Relaxed structures from a DFT study of Ru on Al's site at the superlattice intrinsic stacking fault on (111) in Al3Sc (Pm-3m)

They can include metastable forms and reference structures, such as a clean host or a free molecule. Learned potentials proposed many of the starting structures, and made any amorphous part.

A guest at one site (Al89RuSc30), relaxed in r2SCAN:
120
Lattice="8.6692 -5.0052 0 0 10.0104 0 -2.8897 -1.6684 23.5511" pbc="T T T"
Sc 5.779 -3.33 1.212
Al 1.443 -0.828 1.212
Al 4.333 -0.827 1.211
Al 7.222 -0.827 1.213
Al -0.002 1.674 1.212
Sc 2.888 1.673 1.21
Al 5.778 1.672 1.213
Al 1.444 4.177 1.212
Al 4.333 4.177 1.212
Al 7.224 4.178 1.212
Sc -0.001 6.681 1.212
Al 2.888 6.68 1.211
Al 7.224 -4.166 3.577
Sc 2.889 -1.662 3.572
Al 5.78 -1.661 3.576
Al 1.444 0.84 3.577
Al 4.334 0.84 3.575
Al 7.224 0.841 3.576
Sc -0.001 3.343 3.573
Al 2.889 3.342 3.577
Sc 5.778 3.342 3.573
Al 1.444 5.846 3.577
Al 4.334 5.844 3.576
Al -0.001 8.349 3.578
Al 4.337 -2.497 5.935
Al 7.23 -2.494 5.94
Al 2.891 0.003 5.939
Sc 5.784 0.009 5.949
Al 1.442 2.507 5.942
Al 4.339 2.509 5.943
Al 7.224 2.513 5.942
Al 0.002 5.009 5.943
Al 5.781 5.005 5.941
Al 1.449 7.515 5.938
Sc -0.001 0.007 5.959
Sc 2.888 5.006 5.951
Sc 5.782 -3.33 8.295
Al 1.437 -0.82 8.305
Al 4.338 -0.832 8.278
Al 7.233 -0.828 8.304
Al 0.002 1.669 8.323
Sc 2.888 1.666 8.312
Al 5.787 1.688 8.309
Al 1.438 4.167 8.312
Al 4.341 4.172 8.305
Al 7.232 4.179 8.325
Sc 0.012 6.69 8.31
Al 2.897 6.682 8.277
Al 7.297 -4.205 10.634
Sc 2.899 -1.665 10.601
Al 5.77 -1.584 10.646
Al 4.415 0.806 10.625
Al 7.152 0.8 10.634
Al 2.889 3.429 10.633
Al 1.514 5.795 10.626
Al 4.264 5.816 10.647
Al 1.404 0.75 10.717
Sc -0.007 3.33 10.697
Sc 5.791 3.358 10.699
Al 0.059 8.43 10.718
Al 2.821 -3.291 12.979
Sc 5.808 -3.348 12.954
Al -1.22 -0.787 12.973
Ru 1.476 -0.845 12.953
Al 4.266 -0.789 12.979
Al 0.077 1.463 12.972
Al 5.762 1.569 12.982
Sc 2.919 1.733 12.95
Al -1.561 4.205 12.982
Al 1.525 4.245 12.981
Al 4.25 4.264 12.981
Sc -0.039 6.625 12.951
Al 0.066 -1.631 15.212
Al 1.451 0.765 15.21
Al 4.341 -4.153 15.306
Al 5.771 -1.676 15.31
Al -1.436 0.835 15.312
Al 4.335 0.856 15.322
Sc -0.009 3.321 15.279
Al 2.885 3.324 15.325
Sc 5.794 3.359 15.278
Al 1.429 5.834 15.323
Al -1.432 5.857 15.324
Sc 2.902 -1.671 15.363
Al 5.787 -5.001 17.666
Al 1.431 -2.501 17.668
Al 4.343 -2.502 17.682
Sc 0.007 0.003 17.658
Al 2.887 0.021 17.667
Sc 5.78 0.008 17.661
Al -1.44 2.503 17.667
Al 1.445 2.498 17.659
Al 4.342 2.513 17.669
Al -0.001 5.001 17.67
Sc 2.889 5.009 17.661
Al -1.437 7.52 17.659
Al 2.889 -3.333 20.035
Sc 5.782 -3.331 20.04
Al -1.446 -0.829 20.032
Al 1.444 -0.828 20.034
Al 4.337 -0.826 20.036
Al 0.001 1.676 20.031
Sc 2.888 1.676 20.033
Al 5.781 1.678 20.029
Al -1.445 4.178 20.032
Al 1.442 4.174 20.029
Al 4.335 4.178 20.033
Sc -0.002 6.681 20.033
Al 4.334 -4.165 22.4
Al 0 -1.662 22.396
Sc 2.89 -1.662 22.401
Al 5.78 -1.66 22.398
Al -1.444 0.841 22.397
Al 1.444 0.841 22.396
Al 4.335 0.84 22.396
Sc -0.001 3.344 22.398
Al 2.889 3.343 22.397
Sc 5.778 3.344 22.399
Al -1.446 5.846 22.397
Al 1.445 5.846 22.396

A guest at one site (Al89RuSc30), relaxed in r2SCAN:
120
Lattice="8.6692 -5.0052 0 0 10.0104 0 -2.8897 -1.6684 23.5511" pbc="T T T"
Sc 5.782 -3.332 1.211
Al 1.448 -0.829 1.21
Al 4.337 -0.829 1.209
Al 7.228 -0.83 1.209
Al 0.003 1.67 1.211
Sc 2.893 1.675 1.214
Al 5.782 1.673 1.208
Al 1.448 4.176 1.212
Al 4.338 4.177 1.209
Al 7.227 4.176 1.207
Sc 0.001 6.678 1.213
Al 2.893 6.678 1.212
Al 7.23 -4.168 3.572
Sc 2.892 -1.663 3.572
Al 5.782 -1.662 3.575
Al 1.448 0.839 3.574
Al 4.337 0.838 3.577
Al 7.226 0.838 3.575
Sc 0.004 3.342 3.572
Al 2.891 3.344 3.574
Sc 5.782 3.34 3.57
Al 1.449 5.844 3.573
Al 4.336 5.845 3.572
Al 0.002 8.347 3.573
Al 4.333 -2.495 5.937
Al 7.23 -2.497 5.936
Sc -0.001 0.003 5.947
Al 2.893 0.001 5.94
Al 1.447 2.508 5.941
Al 4.341 2.509 5.94
Al 7.223 2.508 5.938
Al 0.004 5.008 5.937
Sc 2.893 5.013 5.947
Al 5.781 5.005 5.937
Al 1.45 7.516 5.936
Sc 5.784 0.004 5.951
Sc 5.783 -3.33 8.296
Al 1.453 -0.833 8.293
Al 4.336 -0.832 8.301
Al 7.238 -0.833 8.296
Al 0.003 1.679 8.291
Sc 2.895 1.674 8.322
Al 5.786 1.679 8.299
Al 1.443 4.175 8.294
Al 4.345 4.175 8.294
Al 7.218 4.169 8.299
Sc 0.005 6.679 8.294
Al 2.894 6.692 8.295
Al 7.289 -4.212 10.638
Al 1.354 0.791 10.625
Al 7.158 0.795 10.65
Al 2.887 3.449 10.625
Al 1.517 5.815 10.637
Al 4.269 5.816 10.642
Al -0.007 8.42 10.641
Sc 2.899 -1.646 10.665
Al 5.786 -1.579 10.651
Al 4.43 0.788 10.652
Sc 0.008 3.339 10.654
Sc 5.771 3.331 10.669
Sc 2.882 1.679 12.899
Al 2.891 -3.409 12.975
Sc 5.787 -3.318 12.969
Al -1.373 -0.789 12.976
Al 1.37 -0.796 12.976
Al 0.008 1.593 12.994
Al -1.504 4.211 12.974
Al 1.518 4.211 12.994
Al 4.268 4.229 12.977
Sc -0.009 6.664 12.97
Al 4.379 -0.741 13.07
Al 5.727 1.59 13.071
Al 4.344 -4.165 15.323
Al 0.004 -1.673 15.325
Sc 2.865 -1.714 15.316
Al 5.72 -1.552 15.318
Al 1.581 0.844 15.315
Ru 4.317 0.849 15.278
Al -1.441 0.861 15.326
Al 2.951 3.221 15.317
Sc -0.005 3.344 15.315
Sc 5.811 3.386 15.314
Al -1.572 5.841 15.317
Al 1.426 5.829 15.327
Al 2.953 0.051 17.556
Al 4.328 2.429 17.557
Al 5.779 -5.015 17.685
Al 1.456 -2.49 17.685
Al 4.339 -2.51 17.68
Sc 0.015 0.017 17.657
Sc 5.798 -0.006 17.704
Al -1.448 2.511 17.672
Al 1.445 2.509 17.672
Al -0.004 5.012 17.672
Sc 2.887 4.994 17.656
Al -1.433 7.515 17.679
Al 2.895 -3.342 20.037
Sc 5.782 -3.339 20.043
Al -1.433 -0.827 20.035
Al 1.456 -0.823 20.024
Al 4.331 -0.832 20.026
Al 0.008 1.669 20.032
Sc 2.899 1.67 20.022
Al 5.781 1.678 20.024
Al -1.439 4.175 20.04
Al 1.452 4.172 20.032
Al 4.337 4.165 20.024
Sc 0.008 6.683 20.043
Al 4.335 -4.17 22.395
Al 0.005 -1.659 22.396
Sc 2.894 -1.663 22.394
Al 5.783 -1.664 22.398
Al -1.44 0.838 22.399
Al 1.449 0.839 22.395
Al 4.337 0.84 22.393
Sc 0.004 3.342 22.399
Al 2.894 3.342 22.393
Sc 5.782 3.341 22.393
Al -1.44 5.845 22.399
Al 1.449 5.844 22.399

A guest at one site (Al89RuSc30), relaxed in r2SCAN:
120
Lattice="8.6692 -5.0052 0 0 10.0104 0 -2.8897 -1.6684 23.5511" pbc="T T T"
Sc 5.779 -3.333 1.205
Al 1.447 -0.828 1.209
Al 4.334 -0.833 1.204
Al 7.225 -0.83 1.21
Al 0.003 1.677 1.206
Sc 2.892 1.675 1.205
Al 5.781 1.671 1.208
Al 1.446 4.176 1.205
Al 4.334 4.177 1.204
Al 7.229 4.178 1.208
Sc 0 6.679 1.21
Al 2.892 6.679 1.205
Al 7.228 -4.166 3.57
Sc 2.89 -1.663 3.569
Al 5.781 -1.663 3.572
Al 1.446 0.84 3.57
Al 4.338 0.837 3.57
Al 7.225 0.838 3.572
Sc 0.001 3.344 3.572
Al 2.89 3.346 3.568
Sc 5.78 3.342 3.567
Al 1.449 5.844 3.57
Al 4.334 5.845 3.568
Al 0.002 8.351 3.571
Al 4.335 -2.497 5.932
Al 7.229 -2.495 5.933
Sc 0.001 0.006 5.948
Al 2.892 0.002 5.933
Sc 5.782 0.006 5.949
Al 1.443 2.509 5.934
Al 4.338 2.51 5.932
Al 7.225 2.511 5.933
Al 0.001 5.009 5.934
Sc 2.891 5.01 5.945
Al 5.781 5.007 5.932
Al 1.449 7.516 5.932
Sc 5.781 -3.331 8.296
Al 1.455 -0.83 8.289
Al 4.331 -0.831 8.293
Al 7.236 -0.832 8.294
Al 0.004 1.682 8.295
Sc 2.894 1.675 8.294
Al 5.782 1.682 8.291
Al 1.442 4.173 8.298
Al 4.344 4.173 8.289
Al 7.22 4.174 8.292
Sc 0.003 6.681 8.296
Al 2.893 6.685 8.29
Al 7.297 -4.205 10.634
Al 5.781 -1.58 10.637
Al 1.379 0.8 10.643
Al 4.402 0.802 10.642
Al 7.153 0.798 10.636
Sc 5.784 3.343 10.65
Al 2.893 3.422 10.642
Al 1.518 5.803 10.634
Al 4.267 5.801 10.635
Al 0.005 8.431 10.635
Sc 2.892 -1.663 10.652
Sc 0.002 3.343 10.676
Al 2.896 -3.409 12.976
Sc 5.781 -3.335 12.957
Al -1.375 -0.794 12.976
Al 1.38 -0.781 12.992
Al 4.401 -0.788 12.986
Al 0.008 1.571 13
Al 5.778 1.596 12.986
Sc 2.888 1.674 12.977
Al -1.525 4.224 12.986
Al 1.537 4.221 12.999
Al 4.263 4.209 12.992
Sc 0.004 6.679 12.956
Al 4.335 -4.175 15.313
Al 0.008 -1.657 15.314
Sc 2.897 -1.653 15.322
Al 5.789 -1.679 15.335
Al -1.451 0.834 15.321
Al 4.336 0.837 15.326
Sc -0.011 3.348 15.272
Sc 5.772 3.328 15.321
Al -1.427 5.844 15.333
Al 1.447 5.852 15.321
Al 1.456 0.918 15.435
Al 2.828 3.29 15.436
Al 5.784 -4.996 17.676
Al 1.443 -2.504 17.677
Al 4.349 -2.483 17.679
Sc -0.022 -0.042 17.664
Sc 5.782 0.004 17.665
Al 2.83 0.122 17.677
Al -1.304 2.51 17.679
Ru 1.443 2.51 17.685
Al 4.203 2.502 17.677
Al 0.068 4.89 17.678
Sc 2.92 5.054 17.662
Al -1.449 7.493 17.679
Al 0.062 1.717 19.926
Al 1.441 4.1 19.924
Al 2.885 -3.354 20.043
Sc 5.789 -3.32 20.036
Al -1.43 -0.814 20.042
Al 1.446 -0.84 20.037
Al 4.333 -0.826 20.026
Al 5.777 1.675 20.026
Al -1.443 4.177 20.031
Al 4.344 4.182 20.037
Sc -0.005 6.667 20.034
Sc 2.911 1.662 20.076
Al 4.345 -4.163 22.399
Al 0.004 -1.672 22.4
Sc 2.892 -1.669 22.396
Al 5.785 -1.664 22.394
Al -1.435 0.846 22.385
Al 1.438 0.837 22.385
Al 4.342 0.838 22.4
Sc 0.006 3.341 22.387
Sc 5.788 3.348 22.396
Al 2.891 3.352 22.383
Al -1.439 5.843 22.394
Al 1.446 5.834 22.385

A guest at one site (Al89RuSc30), relaxed in r2SCAN:
120
Lattice="8.6692 -5.0052 0 0 10.0104 0 -2.8897 -1.6684 23.5511" pbc="T T T"
Sc 5.778 -3.338 1.21
Al 1.454 -0.822 1.197
Al 4.327 -0.832 1.194
Al 7.23 -0.83 1.211
Al 0.005 1.671 1.205
Sc 2.895 1.673 1.199
Al 5.779 1.683 1.194
Al 1.449 4.175 1.204
Al 4.334 4.166 1.197
Al 7.234 4.18 1.209
Sc 0.006 6.684 1.21
Al 2.892 6.671 1.21
Al 7.227 -4.168 3.57
Sc 2.891 -1.662 3.563
Al 5.781 -1.663 3.57
Al 1.445 0.839 3.565
Al 4.337 0.839 3.565
Al 7.227 0.84 3.569
Sc 0 3.342 3.568
Al 2.892 3.344 3.566
Sc 5.779 3.341 3.563
Al 1.448 5.844 3.571
Al 4.333 5.841 3.567
Al 0.002 8.353 3.566
Al 4.334 -2.497 5.931
Al 7.228 -2.496 5.931
Sc 0.001 0.007 5.945
Al 2.892 0.005 5.927
Sc 5.781 0.005 5.946
Al 1.446 2.51 5.93
Al 4.339 2.51 5.928
Al 7.225 2.509 5.931
Al 0.003 5.008 5.932
Sc 2.89 5.011 5.946
Al 5.781 5.008 5.931
Al 1.448 7.515 5.928
Sc 5.784 -3.329 8.294
Al 1.453 -0.832 8.287
Al 4.331 -0.833 8.289
Al 7.236 -0.831 8.287
Al 0.004 1.682 8.287
Sc 2.895 1.674 8.293
Al 5.784 1.682 8.286
Al 1.44 4.173 8.287
Al 4.347 4.173 8.285
Al 7.221 4.173 8.288
Sc 0.004 6.679 8.294
Al 2.894 6.688 8.287
Al 7.297 -4.207 10.632
Al 5.781 -1.58 10.633
Al 1.378 0.8 10.634
Al 4.41 0.798 10.633
Al 7.157 0.8 10.633
Al 2.892 3.423 10.633
Al 1.519 5.804 10.633
Al 4.266 5.805 10.632
Al 0.002 8.428 10.634
Sc 2.893 -1.662 10.651
Sc 0.004 3.343 10.651
Sc 5.783 3.342 10.651
Al 2.892 -3.41 12.986
Sc 5.782 -3.334 12.96
Al -1.372 -0.789 12.98
Al 1.38 -0.79 12.986
Al 4.403 -0.791 12.986
Al 0.003 1.59 12.981
Al 5.779 1.592 12.984
Sc 2.893 1.672 12.964
Al -1.512 4.216 12.98
Al 1.518 4.219 12.984
Al 4.268 4.214 12.981
Sc 0.004 6.679 12.965
Al 4.342 -4.161 15.327
Al 0.004 -1.68 15.341
Sc 2.888 -1.665 15.334
Al 5.778 -1.674 15.33
Al -1.452 0.842 15.324
Al 1.461 0.843 15.338
Al 4.32 0.833 15.338
Sc 0.003 3.347 15.318
Al 2.889 3.341 15.324
Sc 5.776 3.334 15.319
Al -1.444 5.844 15.323
Al 1.442 5.857 15.337
Sc -0.016 0.016 17.632
Al 5.789 -5.002 17.691
Al 4.344 -2.503 17.683
Sc 5.777 -0.008 17.67
Al -1.438 2.501 17.693
Al 1.451 2.515 17.679
Al 4.325 2.491 17.675
Al 0.01 5.029 17.674
Sc 2.9 5.02 17.672
Al -1.446 7.506 17.68
Al 1.453 -2.421 17.795
Al 2.831 -0.039 17.794
Sc 5.784 -3.333 20.044
Al 2.832 -3.219 20.039
Al -1.301 -0.827 20.041
Ru 1.45 -0.832 20.046
Al 4.206 -0.834 20.038
Al 0.07 1.55 20.04
Sc 2.921 1.719 20.042
Al 5.784 1.671 20.038
Al -1.455 4.16 20.039
Al 1.45 4.175 20.04
Al 4.345 4.196 20.039
Sc -0.024 6.631 20.044
Al 0.063 -1.621 22.29
Al 1.442 0.765 22.289
Al 4.334 -4.163 22.388
Sc 2.912 -1.675 22.434
Al 5.778 -1.66 22.389
Al -1.444 0.841 22.397
Al 4.347 0.846 22.399
Sc -0.003 3.331 22.392
Al 2.887 3.326 22.405
Sc 5.79 3.354 22.392
Al 1.447 5.832 22.399
Al -1.432 5.858 22.407

A guest at one site (Al89RuSc30), relaxed in r2SCAN:
120
Lattice="8.6692 -5.0052 0 0 10.0104 0 -2.8897 -1.6684 23.5511" pbc="T T T"
Al 5.842 1.716 1.099
Al 7.219 4.1 1.095
Sc 5.775 -3.341 1.204
Al 1.454 -0.824 1.21
Al 4.348 -0.815 1.216
Al 7.226 -0.84 1.211
Al -0.005 1.655 1.216
Sc 2.898 1.683 1.206
Al 1.443 4.179 1.198
Al 4.333 4.179 1.207
Sc 0.022 6.666 1.245
Al 2.887 6.681 1.201
Al 7.226 -4.177 3.559
Sc 2.896 -1.657 3.567
Al 5.782 -1.668 3.572
Al 1.452 0.841 3.571
Al 4.346 0.846 3.559
Al 7.216 0.837 3.556
Sc 0 3.336 3.567
Al 2.895 3.343 3.566
Sc 5.784 3.342 3.556
Al 1.452 5.842 3.572
Al 4.339 5.843 3.566
Al -0.001 8.359 3.555
Al 4.334 -2.494 5.931
Al 7.227 -2.499 5.926
Sc 0 0.005 5.94
Al 2.893 0.007 5.927
Sc 5.781 0.007 5.94
Al 1.445 2.509 5.931
Al 4.339 2.509 5.925
Al 7.223 2.51 5.926
Al 0.002 5.007 5.929
Sc 2.892 5.011 5.943
Al 5.783 5.008 5.926
Al 1.451 7.516 5.928
Sc 5.783 -3.329 8.292
Al 1.456 -0.831 8.283
Al 4.329 -0.832 8.286
Al 7.237 -0.833 8.284
Al 0.003 1.681 8.285
Sc 2.894 1.676 8.295
Al 5.784 1.685 8.283
Al 1.441 4.172 8.288
Al 4.347 4.175 8.285
Al 7.219 4.173 8.284
Sc 0.005 6.68 8.29
Al 2.894 6.689 8.284
Al 7.299 -4.208 10.628
Al 5.783 -1.582 10.63
Al 1.378 0.799 10.632
Al 4.408 0.797 10.632
Al 7.157 0.798 10.63
Al 2.894 3.425 10.631
Al 1.519 5.804 10.629
Al 4.267 5.804 10.63
Al 0.003 8.429 10.63
Sc 2.893 -1.662 10.651
Sc 0.004 3.343 10.652
Sc 5.784 3.341 10.652
Al 2.894 -3.411 12.982
Sc 5.784 -3.335 12.959
Al -1.372 -0.792 12.981
Al 1.378 -0.791 12.984
Al 4.407 -0.792 12.984
Al 0.004 1.59 12.982
Al 5.783 1.59 12.983
Sc 2.892 1.672 12.96
Al -1.513 4.215 12.982
Al 1.518 4.217 12.981
Al 4.268 4.217 12.983
Sc 0.004 6.676 12.957
Al 4.347 -4.159 15.328
Al 0 -1.676 15.33
Sc 2.895 -1.664 15.327
Al 5.781 -1.674 15.33
Al -1.45 0.839 15.326
Al 1.453 0.841 15.325
Al 4.33 0.841 15.331
Sc 0.002 3.339 15.32
Al 2.891 3.333 15.327
Sc 5.782 3.338 15.325
Al -1.433 5.848 15.328
Al 1.441 5.847 15.325
Al 5.781 -4.991 17.68
Al 1.438 -2.503 17.68
Al 4.341 -2.49 17.692
Sc -0.001 -0.002 17.667
Al 2.895 -0.004 17.697
Sc 5.778 0.005 17.679
Al -1.448 2.507 17.685
Al 1.446 2.507 17.68
Al 4.346 2.508 17.697
Al -0.001 5.013 17.685
Sc 2.895 5.016 17.667
Al -1.448 7.504 17.693
Al 2.9 -3.317 20.033
Sc 5.788 -3.322 20.05
Al -1.452 -0.843 20.034
Al 1.437 -0.834 20.04
Al 0.007 1.668 20.05
Sc 2.872 1.685 20.011
Al -1.441 4.174 20.042
Al 4.336 4.188 20.039
Sc -0.004 6.667 20.048
Al 1.452 4.173 20.051
Al 4.344 -0.755 20.152
Al 5.723 1.629 20.151
Al 4.338 -4.166 22.402
Al 0.002 -1.664 22.4
Sc 2.866 -1.708 22.401
Al 5.72 -1.546 22.399
Al 1.58 0.844 22.404
Ru 4.336 0.837 22.398
Al -1.432 0.856 22.4
Al 2.953 3.226 22.403
Sc 0.002 3.342 22.4
Sc 5.809 3.387 22.399
Al -1.577 5.839 22.398
Al 1.437 5.827 22.4
